Relaxed structures from a DFT study of a neutral Sb atom on As's site in clean GaAs(001)-c(4×4)α

They can include metastable forms and reference structures, such as a clean host or a free molecule. Learned potentials proposed many of the starting structures, and made any amorphous part.

A slab (As58Ga51H12Sb), relaxed in r2SCAN+rVV10 with the first 28 atoms held:
122
Lattice="11.2954 0 0 0 11.2954 0 0 0 32.5" pbc="T T F"
H 3.413 0.589 6
H 9.061 0.589 6
H 5.058 2.235 6
H 10.706 2.235 6
H 0.589 3.413 6
H 6.237 3.413 6
H 3.413 6.237 6
H 9.061 6.237 6
H 5.058 7.882 6
H 10.706 7.882 6
H 0.589 9.061 6
H 6.237 9.061 6
As 4.236 1.412 6.994
As 9.883 1.412 6.994
As 1.412 4.236 6.994
As 7.06 4.236 6.994
As 4.236 7.06 6.994
As 9.883 7.06 6.994
As 1.412 9.883 6.994
As 7.06 9.883 6.994
Ga 0 0 8.406
Ga 5.648 0 8.406
Ga 2.824 2.824 8.406
Ga 8.472 2.824 8.406
Ga 0 5.648 8.406
Ga 5.648 5.648 8.406
Ga 2.824 8.472 8.406
Ga 8.472 8.472 8.406
As 1.423 1.373 9.816
As 7.071 1.373 9.819
As 4.197 4.247 9.817
As 9.845 4.246 9.817
As 1.423 7.021 9.819
As 7.071 7.021 9.815
As 4.197 9.894 9.817
As 9.845 9.895 9.819
Ga 5.608 2.787 11.198
Ga 11.257 2.785 11.196
Ga 5.61 8.433 11.194
Ga 11.258 8.435 11.2
Ga 2.75 5.572 11.265
Ga 8.396 5.574 11.261
Ga 2.749 11.221 11.262
Ga 8.398 11.222 11.267
As 4.189 1.366 12.62
As 9.841 1.369 12.623
As 4.195 7.014 12.618
As 9.835 7.013 12.619
As 1.345 4.167 12.664
As 6.992 4.173 12.663
As 1.347 9.819 12.667
As 6.991 9.814 12.663
Ga 11.231 5.6 14.05
Ga 5.583 11.247 14.05
Ga 2.775 2.759 14.055
Ga 8.425 2.768 14.051
Ga 5.59 5.607 14.058
Ga 2.784 8.409 14.051
Ga 8.425 8.408 14.054
Ga 11.238 11.254 14.06
As 1.363 1.357 15.48
As 7.011 1.351 15.454
As 4.179 4.186 15.459
As 9.824 4.189 15.468
As 1.358 7.005 15.454
As 7.012 7.006 15.479
As 4.182 9.83 15.468
As 9.825 9.832 15.461
Ga 5.595 2.764 16.856
Ga 11.232 2.774 16.883
Ga 2.758 5.589 16.865
Ga 8.424 5.598 16.897
Ga 5.604 8.43 16.888
Ga 11.248 8.423 16.866
Ga 2.768 11.226 16.892
Ga 8.417 11.242 16.875
As 4.197 1.349 18.278
As 9.832 1.337 18.295
As 1.346 4.194 18.286
As 7.013 4.154 18.276
As 4.157 7.017 18.268
As 9.849 7.026 18.303
As 1.334 9.83 18.302
As 7.023 9.846 18.31
Ga 5.588 5.591 19.625
Ga 2.713 2.71 19.657
Ga 8.424 2.749 19.706
Ga 11.252 5.612 19.727
Ga 2.752 8.421 19.706
Ga 8.485 8.482 19.726
Ga 5.609 11.255 19.727
Ga 11.216 11.219 19.753
As 7.009 7.008 20.979
As 1.346 1.345 21.118
As 9.896 4.113 21.091
As 4.112 9.897 21.09
As 7.055 1.336 21.172
As 1.337 7.055 21.172
Sb 4.15 4.151 21.265
As 9.851 9.852 21.254
Ga 8.383 5.534 22.323
Ga 5.535 8.385 22.321
Ga 2.755 0.034 22.62
Ga 0.035 2.757 22.619
Ga 8.575 0.136 22.673
Ga 5.609 2.545 22.716
Ga 2.544 5.609 22.718
Ga 0.137 8.575 22.672
As 9.757 6.982 23.772
As 6.981 9.757 23.772
As 7.054 4.187 23.984
As 4.188 7.055 23.98
As 4.151 1.311 24.209
As 10.084 1.295 24.214
As 1.31 4.151 24.212
As 1.295 10.083 24.216
Ga 9.247 3.476 24.689
Ga 6.386 6.386 24.662
Ga 3.477 9.247 24.689
As 10.757 5.33 25.349
As 8.08 8.079 25.267
As 5.329 10.758 25.349

A slab (As58Ga51H12Sb), relaxed in r2SCAN+rVV10 with the first 28 atoms held:
122
Lattice="11.2954 0 0 0 11.2954 0 0 0 32.5" pbc="T T F"
H 3.413 0.589 6
H 9.061 0.589 6
H 5.058 2.235 6
H 10.706 2.235 6
H 0.589 3.413 6
H 6.237 3.413 6
H 3.413 6.237 6
H 9.061 6.237 6
H 5.058 7.882 6
H 10.706 7.882 6
H 0.589 9.061 6
H 6.237 9.061 6
As 4.236 1.412 6.994
As 9.883 1.412 6.994
As 1.412 4.236 6.994
As 7.06 4.236 6.994
As 4.236 7.06 6.994
As 9.883 7.06 6.994
As 1.412 9.883 6.994
As 7.06 9.883 6.994
Ga 0 0 8.406
Ga 5.648 0 8.406
Ga 2.824 2.824 8.406
Ga 8.472 2.824 8.406
Ga 0 5.648 8.406
Ga 5.648 5.648 8.406
Ga 2.824 8.472 8.406
Ga 8.472 8.472 8.406
As 1.422 1.374 9.816
As 7.071 1.373 9.82
As 4.197 4.246 9.821
As 9.845 4.246 9.812
As 1.423 7.021 9.82
As 7.07 7.021 9.815
As 4.197 9.894 9.814
As 9.845 9.895 9.821
Ga 5.61 2.784 11.202
Ga 11.256 2.787 11.193
Ga 5.609 8.433 11.192
Ga 11.259 8.435 11.203
Ga 2.749 5.574 11.269
Ga 8.397 5.571 11.256
Ga 2.75 11.221 11.259
Ga 8.397 11.222 11.27
As 4.188 1.361 12.621
As 9.841 1.374 12.622
As 4.195 7.02 12.621
As 9.835 7.008 12.615
As 1.337 4.168 12.664
As 6.999 4.171 12.663
As 1.351 9.821 12.667
As 6.988 9.811 12.663
Ga 2.771 2.757 14.047
Ga 5.596 5.608 14.05
Ga 8.422 8.399 14.046
Ga 8.43 2.768 14.06
Ga 11.224 5.6 14.057
Ga 2.787 8.417 14.059
Ga 5.58 11.24 14.057
Ga 11.242 11.262 14.053
As 4.18 4.185 15.436
As 9.826 9.83 15.434
As 7.008 1.349 15.452
As 1.364 1.361 15.483
As 9.824 4.189 15.491
As 1.358 7.007 15.451
As 7.012 7.003 15.482
As 4.182 9.832 15.494
Ga 5.582 2.763 16.842
Ga 2.77 5.587 16.844
Ga 11.247 8.438 16.848
Ga 11.245 2.777 16.901
Ga 8.41 5.595 16.916
Ga 5.605 8.413 16.905
Ga 2.767 11.245 16.912
Ga 8.419 11.224 16.851
As 9.827 1.315 18.27
As 4.194 1.38 18.303
As 1.392 4.2 18.289
As 6.969 4.15 18.281
As 4.154 6.989 18.283
As 9.85 7.047 18.285
As 1.334 9.831 18.302
As 7.024 9.847 18.306
Ga 8.353 2.678 19.65
Ga 2.777 2.782 19.735
Ga 5.512 5.52 19.688
Ga 0.03 5.686 19.67
Ga 2.763 8.424 19.698
Ga 8.476 8.476 19.722
Ga 11.219 11.228 19.745
Ga 5.604 11.255 19.719
As 6.961 7.003 20.957
As 1.38 1.341 21.112
Sb 9.927 4.085 21.139
As 4.123 9.891 21.072
As 7.007 1.34 21.182
As 4.148 4.157 21.237
As 1.386 7.054 21.179
As 9.848 9.857 21.247
Ga 5.536 8.39 22.31
Ga 8.282 5.602 22.396
Ga 2.765 0.009 22.585
Ga 5.519 2.642 22.631
Ga 2.625 5.52 22.635
Ga 8.568 0.148 22.675
Ga 0.137 8.568 22.665
Ga 0.145 2.638 22.761
As 9.731 7.017 23.789
As 6.982 9.765 23.761
As 4.198 7.043 23.944
As 6.978 4.207 24.033
As 4.112 1.344 24.151
As 1.292 10.085 24.194
As 10.043 1.257 24.29
As 1.401 4.148 24.255
Ga 9.221 3.479 24.61
Ga 3.471 9.24 24.644
Ga 6.381 6.422 24.719
As 10.758 5.311 25.297
As 8.078 8.131 25.311
As 5.308 10.794 25.298

A slab (As58Ga51H12Sb), relaxed in r2SCAN+rVV10 with the first 28 atoms held:
122
Lattice="11.2954 0 0 0 11.2954 0 0 0 32.5" pbc="T T F"
H 3.413 0.589 6
H 9.061 0.589 6
H 5.058 2.235 6
H 10.706 2.235 6
H 0.589 3.413 6
H 6.237 3.413 6
H 3.413 6.237 6
H 9.061 6.237 6
H 5.058 7.882 6
H 10.706 7.882 6
H 0.589 9.061 6
H 6.237 9.061 6
As 4.236 1.412 6.994
As 9.883 1.412 6.994
As 1.412 4.236 6.994
As 7.06 4.236 6.994
As 4.236 7.06 6.994
As 9.883 7.06 6.994
As 1.412 9.883 6.994
As 7.06 9.883 6.994
Ga 0 0 8.406
Ga 5.648 0 8.406
Ga 2.824 2.824 8.406
Ga 8.472 2.824 8.406
Ga 0 5.648 8.406
Ga 5.648 5.648 8.406
Ga 2.824 8.472 8.406
Ga 8.472 8.472 8.406
As 1.423 1.373 9.817
As 7.071 1.373 9.816
As 4.197 4.246 9.82
As 9.845 4.247 9.816
As 1.423 7.021 9.818
As 7.07 7.021 9.816
As 4.196 9.894 9.816
As 9.845 9.895 9.82
Ga 5.612 2.783 11.198
Ga 11.258 2.787 11.196
Ga 5.609 8.432 11.194
Ga 11.259 8.433 11.2
Ga 2.748 5.574 11.266
Ga 8.397 5.573 11.261
Ga 2.749 11.22 11.262
Ga 8.396 11.224 11.265
As 4.193 1.362 12.619
As 9.838 1.372 12.621
As 4.192 7.017 12.621
As 9.836 7.012 12.619
As 1.342 4.169 12.665
As 6.997 4.168 12.663
As 1.348 9.818 12.667
As 6.989 9.816 12.66
Ga 2.783 2.761 14.046
Ga 5.587 5.599 14.049
Ga 8.425 8.413 14.046
Ga 8.433 2.77 14.061
Ga 11.226 5.6 14.057
Ga 2.785 8.414 14.06
Ga 5.581 11.24 14.058
Ga 11.233 11.254 14.052
As 1.366 1.359 15.458
As 7.011 1.351 15.453
As 4.179 4.184 15.459
As 9.826 4.191 15.491
As 1.358 7.004 15.456
As 7.011 7.003 15.456
As 4.181 9.828 15.491
As 9.824 9.833 15.458
Ga 5.599 2.762 16.856
Ga 11.264 2.772 16.883
Ga 2.757 5.588 16.867
Ga 8.407 5.615 16.898
Ga 5.605 8.395 16.888
Ga 11.246 8.425 16.864
Ga 2.754 11.245 16.892
Ga 8.414 11.242 16.872
As 9.852 1.34 18.273
As 4.176 1.374 18.281
As 1.373 4.191 18.308
As 6.991 4.177 18.277
As 4.157 6.989 18.29
As 9.848 7.027 18.303
As 1.335 9.832 18.298
As 7.021 9.82 18.289
Ga 8.483 2.813 19.643
Ga 2.781 2.777 19.734
Ga 5.521 5.525 19.697
Ga 11.262 5.617 19.721
Ga 2.742 8.409 19.7
Ga 8.476 8.471 19.728
Ga 5.541 11.188 19.659
Ga 11.225 11.229 19.745
As 6.987 6.985 20.972
As 1.363 1.362 21.106
As 9.914 4.134 21.095
As 4.091 9.873 21.093
Sb 7.025 1.355 21.214
As 4.131 4.175 21.244
As 1.359 7.028 21.159
As 9.877 9.836 21.254
Ga 8.37 5.535 22.325
Ga 5.556 8.389 22.321
Ga 2.73 0.028 22.613
Ga 0.051 2.751 22.614
Ga 2.622 5.549 22.62
Ga 5.426 2.703 22.743
Ga 0.156 8.54 22.657
Ga 8.666 0.079 22.779
As 9.751 6.983 23.764
As 7.008 9.749 23.791
As 7.03 4.206 23.995
As 4.212 7.034 23.955
As 4.049 1.339 24.229
As 1.358 4.144 24.166
As 1.289 10.051 24.204
As 10.166 1.297 24.271
Ga 9.246 3.461 24.657
Ga 6.404 6.403 24.697
Ga 3.482 9.233 24.651
As 10.783 5.316 25.299
As 8.097 8.081 25.3
As 5.308 10.79 25.316

A slab (As58Ga51H12Sb), relaxed in r2SCAN+rVV10 with the first 28 atoms held:
122
Lattice="11.2954 0 0 0 11.2954 0 0 0 32.5" pbc="T T F"
H 3.413 0.589 6
H 9.061 0.589 6
H 5.058 2.235 6
H 10.706 2.235 6
H 0.589 3.413 6
H 6.237 3.413 6
H 3.413 6.237 6
H 9.061 6.237 6
H 5.058 7.882 6
H 10.706 7.882 6
H 0.589 9.061 6
H 6.237 9.061 6
As 4.236 1.412 6.994
As 9.883 1.412 6.994
As 1.412 4.236 6.994
As 7.06 4.236 6.994
As 4.236 7.06 6.994
As 9.883 7.06 6.994
As 1.412 9.883 6.994
As 7.06 9.883 6.994
Ga 0 0 8.406
Ga 5.648 0 8.406
Ga 2.824 2.824 8.406
Ga 8.472 2.824 8.406
Ga 0 5.648 8.406
Ga 5.648 5.648 8.406
Ga 2.824 8.472 8.406
Ga 8.472 8.472 8.406
As 1.423 1.373 9.812
As 7.071 1.373 9.82
As 4.197 4.247 9.821
As 9.845 4.246 9.816
As 1.423 7.021 9.82
As 7.071 7.021 9.813
As 4.197 9.895 9.816
As 9.845 9.894 9.821
Ga 5.611 2.785 11.203
Ga 11.26 2.784 11.191
Ga 5.61 8.432 11.191
Ga 11.258 8.433 11.203
Ga 2.749 5.574 11.269
Ga 8.396 5.573 11.258
Ga 2.747 11.223 11.258
Ga 8.397 11.221 11.27
As 4.185 1.363 12.619
As 9.846 1.37 12.621
As 4.196 7.019 12.621
As 9.832 7.01 12.619
As 1.342 4.163 12.663
As 6.997 4.174 12.665
As 1.348 9.824 12.665
As 6.988 9.81 12.663
Ga 11.222 5.59 14.05
Ga 5.574 11.238 14.05
Ga 2.778 2.761 14.056
Ga 8.44 2.772 14.051
Ga 5.591 5.607 14.057
Ga 2.789 8.423 14.051
Ga 8.421 8.404 14.054
Ga 11.238 11.254 14.061
As 7.011 1.351 15.427
As 1.359 7.004 15.427
As 1.366 1.359 15.482
As 4.181 4.188 15.458
As 9.825 4.188 15.494
As 7.01 7.003 15.485
As 4.182 9.831 15.494
As 9.822 9.829 15.456
Ga 5.615 2.762 16.837
Ga 2.757 5.609 16.847
Ga 11.248 8.404 16.842
Ga 11.252 2.771 16.902
Ga 8.408 5.597 16.919
Ga 5.603 8.413 16.91
Ga 2.766 11.246 16.911
Ga 8.398 11.241 16.851
As 9.804 1.334 18.27
As 4.225 1.377 18.279
As 1.375 4.221 18.286
As 6.988 4.152 18.3
As 4.155 6.991 18.294
As 9.851 7.025 18.302
As 1.332 9.801 18.276
As 7.023 9.848 18.31
Ga 8.417 2.743 19.707
Ga 2.858 2.854 19.66
Ga 5.527 5.529 19.699
Ga 11.257 5.614 19.728
Ga 2.746 8.414 19.707
Ga 8.471 8.468 19.722
Ga 11.142 11.145 19.674
Ga 5.612 11.259 19.728
As 6.991 6.989 20.962
Sb 1.36 1.358 21.115
As 9.876 4.129 21.09
As 4.129 9.876 21.09
As 7.031 1.357 21.177
As 1.359 7.029 21.177
As 4.172 4.172 21.252
As 9.831 9.831 21.264
Ga 8.371 5.549 22.311
Ga 5.552 8.372 22.308
Ga 5.528 2.616 22.64
Ga 2.616 5.526 22.641
Ga 8.558 0.153 22.684
Ga 11.256 2.824 22.697
Ga 0.154 8.558 22.683
Ga 2.824 11.254 22.698
As 9.752 6.988 23.763
As 6.988 9.752 23.763
As 7.03 4.203 23.948
As 4.205 7.03 23.944
As 4.17 1.32 24.22
As 1.321 4.17 24.222
As 10.041 1.309 24.262
As 1.309 10.039 24.264
Ga 9.21 3.495 24.715
Ga 6.398 6.397 24.654
Ga 3.496 9.209 24.714
As 8.09 8.089 25.267
As 10.753 5.36 25.352
As 5.361 10.753 25.352

A slab (As58Ga51H12Sb), relaxed in r2SCAN+rVV10 with the first 28 atoms held:
122
Lattice="11.2954 0 0 0 11.2954 0 0 0 32.5" pbc="T T F"
H 3.413 0.589 6
H 9.061 0.589 6
H 5.058 2.235 6
H 10.706 2.235 6
H 0.589 3.413 6
H 6.237 3.413 6
H 3.413 6.237 6
H 9.061 6.237 6
H 5.058 7.882 6
H 10.706 7.882 6
H 0.589 9.061 6
H 6.237 9.061 6
As 4.236 1.412 6.994
As 9.883 1.412 6.994
As 1.412 4.236 6.994
As 7.06 4.236 6.994
As 4.236 7.06 6.994
As 9.883 7.06 6.994
As 1.412 9.883 6.994
As 7.06 9.883 6.994
Ga 0 0 8.406
Ga 5.648 0 8.406
Ga 2.824 2.824 8.406
Ga 8.472 2.824 8.406
Ga 0 5.648 8.406
Ga 5.648 5.648 8.406
Ga 2.824 8.472 8.406
Ga 8.472 8.472 8.406
As 1.422 1.372 9.816
As 7.07 1.376 9.818
As 4.2 4.245 9.82
As 9.842 4.247 9.815
As 1.423 7.022 9.82
As 7.072 7.017 9.814
As 4.196 9.894 9.816
As 9.846 9.895 9.821
Ga 5.609 2.783 11.206
Ga 11.252 2.784 11.19
Ga 5.608 8.426 11.188
Ga 11.26 8.435 11.205
Ga 2.755 5.575 11.264
Ga 8.398 5.574 11.264
Ga 2.748 11.22 11.264
Ga 8.4 11.229 11.264
As 4.187 1.36 12.626
As 9.841 1.372 12.628
As 1.34 4.168 12.647
As 4.195 7.017 12.626
As 9.837 7.014 12.623
As 6.99 9.812 12.643
As 6.996 4.172 12.67
As 1.349 9.82 12.675
Ga 2.758 2.76 14.042
Ga 11.241 5.598 14.045
Ga 8.423 8.424 14.042
Ga 5.582 11.221 14.043
Ga 8.43 2.772 14.065
Ga 5.591 5.604 14.062
Ga 2.788 8.414 14.066
Ga 11.238 11.257 14.067
As 7.011 1.323 15.434
As 4.153 4.185 15.442
As 1.365 1.359 15.489
As 9.849 4.192 15.477
As 1.359 7.004 15.46
As 7.013 7.03 15.465
As 4.182 9.83 15.499
As 9.825 9.833 15.465
Ga 5.524 2.689 16.791
Ga 11.251 2.775 16.912
Ga 2.754 5.59 16.877
Ga 8.481 5.673 16.858
Ga 5.605 8.416 16.917
Ga 11.259 8.435 16.873
Ga 2.758 11.233 16.921
Ga 8.417 11.24 16.884
As 9.856 1.315 18.308
As 4.176 1.354 18.315
Sb 6.991 4.149 18.323
As 1.372 4.195 18.322
As 4.132 7.015 18.304
As 9.874 7.05 18.319
As 1.336 9.829 18.316
As 7.023 9.847 18.322
Ga 2.777 2.78 19.745
Ga 11.258 5.609 19.741
Ga 2.74 8.426 19.721
Ga 8.474 8.477 19.736
Ga 5.612 11.256 19.738
Ga 8.501 2.667 19.807
Ga 5.433 5.593 19.789
Ga 11.236 11.216 19.762
As 6.983 7.01 21.007
As 1.363 1.365 21.124
As 9.931 4.11 21.142
As 4.114 9.896 21.102
As 7.032 1.326 21.222
As 1.36 7.025 21.191
As 4.116 4.155 21.287
As 9.852 9.853 21.265
Ga 8.376 5.535 22.328
Ga 5.547 8.407 22.352
Ga 2.745 0.033 22.618
Ga 5.526 2.632 22.645
Ga 8.567 0.127 22.711
Ga 0.068 2.747 22.662
Ga 2.605 5.528 22.676
Ga 0.144 8.559 22.678
As 9.753 6.984 23.773
As 6.987 9.764 23.81
As 7.025 4.195 23.966
As 4.192 7.042 23.973
As 4.12 1.349 24.179
As 10.084 1.291 24.237
As 1.352 4.136 24.237
As 1.288 10.078 24.214
Ga 9.229 3.472 24.66
Ga 6.389 6.395 24.668
Ga 3.472 9.245 24.672
As 10.759 5.316 25.329
As 8.085 8.073 25.293
As 5.305 10.798 25.336

A slab (As58Ga51H12Sb), relaxed in r2SCAN+rVV10 with the first 28 atoms held:
122
Lattice="11.2954 0 0 0 11.2954 0 0 0 32.5" pbc="T T F"
H 3.413 0.589 6
H 9.061 0.589 6
H 5.058 2.235 6
H 10.706 2.235 6
H 0.589 3.413 6
H 6.237 3.413 6
H 3.413 6.237 6
H 9.061 6.237 6
H 5.058 7.882 6
H 10.706 7.882 6
H 0.589 9.061 6
H 6.237 9.061 6
As 4.236 1.412 6.994
As 9.883 1.412 6.994
As 1.412 4.236 6.994
As 7.06 4.236 6.994
As 4.236 7.06 6.994
As 9.883 7.06 6.994
As 1.412 9.883 6.994
As 7.06 9.883 6.994
Ga 0 0 8.406
Ga 5.648 0 8.406
Ga 2.824 2.824 8.406
Ga 8.472 2.824 8.406
Ga 0 5.648 8.406
Ga 5.648 5.648 8.406
Ga 2.824 8.472 8.406
Ga 8.472 8.472 8.406
As 1.426 1.372 9.815
As 7.068 1.374 9.818
As 4.198 4.243 9.82
As 9.845 4.247 9.816
As 1.422 7.021 9.82
As 7.071 7.021 9.815
As 4.195 9.898 9.814
As 9.845 9.893 9.821
Ga 5.612 2.786 11.206
Ga 11.264 2.787 11.19
Ga 5.611 8.439 11.188
Ga 11.257 8.433 11.205
Ga 2.747 5.567 11.263
Ga 8.397 5.574 11.262
Ga 2.748 11.22 11.266
Ga 8.392 11.22 11.264
As 4.189 1.362 12.626
As 9.843 1.37 12.603
As 4.193 7.018 12.601
As 9.834 7.011 12.626
As 1.341 4.166 12.67
As 6.998 4.174 12.67
As 1.347 9.818 12.672
As 6.989 9.813 12.667
Ga 8.452 2.769 14.045
Ga 5.589 5.625 14.043
Ga 2.787 8.397 14.047
Ga 11.221 11.256 14.048
Ga 2.778 2.758 14.059
Ga 11.225 5.597 14.064
Ga 8.422 8.408 14.061
Ga 5.58 11.242 14.062
As 7.039 1.351 15.434
As 4.18 4.213 15.44
As 1.34 1.357 15.465
As 9.825 4.19 15.499
As 1.357 7.003 15.46
As 7.011 7.005 15.488
As 4.181 9.804 15.475
As 9.823 9.831 15.466
Ga 5.671 2.836 16.788
Ga 2.694 11.168 16.849
Ga 11.246 2.773 16.911
Ga 2.757 5.593 16.877
Ga 8.418 5.609 16.926
Ga 5.603 8.411 16.918
Ga 11.233 8.409 16.874
Ga 8.419 11.242 16.884
As 9.831 1.338 18.305
Sb 4.2 1.376 18.323
As 1.348 4.219 18.322
As 7.01 4.175 18.311
As 4.156 6.991 18.303
As 9.846 7.023 18.322
As 1.311 9.803 18.315
As 7.046 9.823 18.325
Ga 8.423 2.746 19.718
Ga 5.517 5.524 19.705
Ga 11.244 5.62 19.745
Ga 2.752 8.414 19.718
Ga 8.486 8.464 19.744
Ga 2.705 2.86 19.823
Ga 5.691 11.182 19.824
Ga 11.22 11.229 19.756
As 6.981 6.984 20.987
As 1.333 1.367 21.146
As 9.895 4.108 21.109
As 4.116 9.866 21.131
As 7.063 1.358 21.219
As 1.364 7.027 21.19
As 4.15 4.186 21.283
As 9.855 9.858 21.268
Ga 8.377 5.535 22.327
Ga 5.53 8.35 22.36
Ga 2.742 0.037 22.622
Ga 5.524 2.63 22.64
Ga 8.584 0.148 22.715
Ga 0.016 2.738 22.654
Ga 2.631 5.547 22.675
Ga 0.151 8.563 22.675
As 9.758 6.987 23.765
As 6.986 9.755 23.773
As 7.03 4.196 23.969
As 4.192 7.026 24.029
As 4.124 1.35 24.177
As 1.339 4.132 24.193
As 1.293 10.077 24.219
As 10.08 1.293 24.272
Ga 9.229 3.479 24.679
Ga 6.405 6.394 24.686
Ga 3.48 9.248 24.67
As 10.776 5.327 25.32
As 8.097 8.091 25.28
As 5.321 10.794 25.314

A slab (As58Ga51H12Sb), relaxed in r2SCAN+rVV10 with the first 28 atoms held:
122
Lattice="11.2954 0 0 0 11.2954 0 0 0 32.5" pbc="T T F"
H 3.413 0.589 6
H 9.061 0.589 6
H 5.058 2.235 6
H 10.706 2.235 6
H 0.589 3.413 6
H 6.237 3.413 6
H 3.413 6.237 6
H 9.061 6.237 6
H 5.058 7.882 6
H 10.706 7.882 6
H 0.589 9.061 6
H 6.237 9.061 6
As 4.236 1.412 6.994
As 9.883 1.412 6.994
As 1.412 4.236 6.994
As 7.06 4.236 6.994
As 4.236 7.06 6.994
As 9.883 7.06 6.994
As 1.412 9.883 6.994
As 7.06 9.883 6.994
Ga 0 0 8.406
Ga 5.648 0 8.406
Ga 2.824 2.824 8.406
Ga 8.472 2.824 8.406
Ga 0 5.648 8.406
Ga 5.648 5.648 8.406
Ga 2.824 8.472 8.406
Ga 8.472 8.472 8.406
As 1.423 1.373 9.821
As 7.072 1.373 9.808
As 4.196 4.244 9.824
As 9.845 4.246 9.82
As 1.424 7.02 9.807
As 7.07 7.021 9.818
As 4.197 9.894 9.82
As 9.847 9.895 9.823
Ga 5.609 2.769 11.194
Ga 11.257 2.786 11.204
Ga 5.611 8.431 11.199
Ga 11.276 8.435 11.193
Ga 2.733 5.571 11.26
Ga 8.395 5.574 11.266
Ga 2.75 11.22 11.27
Ga 8.4 11.238 11.261
As 4.189 1.361 12.634
As 9.843 1.372 12.636
As 4.167 7.017 12.608
As 9.862 7.011 12.604
As 6.995 4.146 12.653
As 1.34 4.166 12.678
As 1.35 9.821 12.679
As 6.991 9.837 12.651
Ga 5.515 5.532 13.998
Ga 8.499 8.479 13.994
Ga 2.765 2.747 14.07
Ga 8.432 2.767 14.078
Ga 11.227 5.598 14.074
Ga 2.784 8.414 14.077
Ga 5.583 11.242 14.075
Ga 11.251 11.267 14.076
As 7.011 1.35 15.473
As 1.366 1.358 15.504
As 4.156 4.162 15.479
As 9.848 4.166 15.514
As 1.358 7.004 15.473
Sb 7.012 7.003 15.505
As 4.16 9.853 15.514
As 9.848 9.854 15.478
Ga 5.598 2.759 16.879
Ga 11.26 2.763 16.927
Ga 2.754 5.591 16.888
Ga 11.25 8.421 16.885
Ga 8.416 11.242 16.894
Ga 2.758 11.253 16.936
Ga 8.484 5.521 17.021
Ga 5.529 8.488 17.01
As 9.831 1.336 18.321
As 4.199 1.375 18.33
As 1.374 4.195 18.337
As 4.127 6.992 18.345
As 1.335 9.826 18.328
As 6.99 4.122 18.352
As 9.879 7.023 18.357
As 7.022 9.875 18.364
Ga 5.521 5.522 19.719
Ga 8.419 2.725 19.753
Ga 2.784 2.78 19.754
Ga 11.276 5.612 19.774
Ga 2.73 8.415 19.753
Ga 8.476 8.472 19.751
Ga 11.223 11.224 19.766
Ga 5.611 11.278 19.774
As 6.987 6.984 20.991
As 1.364 1.361 21.123
As 9.897 4.109 21.116
As 4.11 9.897 21.116
As 7.029 1.359 21.229
As 1.362 7.027 21.228
As 4.154 4.154 21.263
As 9.855 9.854 21.273
Ga 8.38 5.537 22.339
Ga 5.54 8.38 22.337
Ga 2.74 0.037 22.632
Ga 0.04 2.74 22.631
Ga 8.567 0.138 22.701
Ga 5.524 2.639 22.664
Ga 2.64 5.522 22.665
Ga 0.141 8.566 22.7
As 9.756 6.987 23.781
As 6.988 9.755 23.782
As 7.033 4.2 23.987
As 4.202 7.032 23.983
As 4.12 1.349 24.192
As 10.084 1.29 24.232
As 1.35 4.118 24.194
As 1.291 10.082 24.234
Ga 9.241 3.474 24.665
Ga 6.402 6.4 24.687
Ga 3.476 9.239 24.665
As 10.786 5.314 25.32
As 8.092 8.09 25.293
As 5.315 10.785 25.319
